Relaxed surfaces of PbW4O12 (Im-3m)

Miller indices refer to the conventional cell with roughly a = 7.8 Å. A slab's termination, or an adsorbate's site, needn't be the most stable one. Unless it was free, the lattice is the bulk crystal's, which may come from another functional.

A (110) slab (24 O, 2 Pb and 8 W atoms), relaxed in r2SCAN with the first 17 atoms held:
34
Lattice="6.6667 0 0 -2.2222 6.2854 0 0 0 24.2779" pbc="T T F"
W 3.333 0 10.116
O 4.425 1.585 10.116
W -1.111 3.143 10.116
Pb 2.222 3.143 10.116
O 0.02 4.7 10.116
O 2.222 0.807 11.465
O 0.02 2.364 11.465
O 4.425 3.921 11.465
O 2.222 5.479 11.465
W 1.111 1.571 12.837
O 2.222 3.143 12.813
W 3.333 4.714 12.837
O 0 0 12.862
O 2.203 0.779 14.21
O 0 2.336 14.21
O 4.444 3.949 14.21
O 2.242 5.507 14.21
O 0 0 7.155
O 2.222 3.143 7.218
W 1.096 1.55 7.509
W 3.348 4.735 7.509
O 2.284 0.734 8.596
O -0.069 2.398 8.596
O 4.514 3.887 8.596
O 2.16 5.551 8.596
O 4.298 1.675 15.494
O 0.147 4.61 15.494
W 3.333 0 15.693
W -1.111 3.143 15.693
Pb 0 0 16.325
O 2.094 0.488 16.913
O -0.238 2.137 16.913
O 4.682 4.149 16.913
O 2.351 5.797 16.913
